Relaxed surfaces of BaC2 (I4/mmm)

Miller indices refer to the conventional cell with roughly a = 4.4 Å, c = 7.1 Å. A slab's termination, or an adsorbate's site, needn't be the most stable one. Unless it was free, the lattice is the bulk crystal's, which may come from another functional.

A (110) slab (5 Ba and 10 C atoms), relaxed in r2SCAN+rVV10:
15
Lattice="4.7421 0 0 -0.7544 4.6817 0 0 0 28.0996" pbc="T T F"
C 2.472 1.933 7.934
C 1.515 2.748 7.934
Ba 0 0 7.954
C 4.264 0.407 10.968
Ba 1.994 2.341 10.968
C -0.277 4.275 10.968
Ba 0 0 14.05
C 2.472 1.934 14.05
C 1.516 2.748 14.05
C 4.264 0.407 17.132
Ba 1.994 2.341 17.131
C -0.277 4.275 17.132
Ba 0 0 20.145
C 2.472 1.933 20.165
C 1.515 2.748 20.165

A (001) slab (4 Ba and 8 C atoms), relaxed in r2SCAN+rVV10:
12
Lattice="4.3486 0 0 0 4.3486 0 0 0 27.8853" pbc="T T F"
C 0.475 0.019 8.146
Ba 2.349 2.193 8.63
C 4.235 0.019 9.255
C 2.095 2.191 11.535
Ba 4.185 0.012 12.183
C 1.898 2.181 12.775
C 4.072 0.006 15.173
Ba 2.014 2.177 15.765
C 4.275 4.347 16.412
C 2.067 2.172 18.692
Ba 0.182 4.347 19.316
C 2.656 2.173 19.801
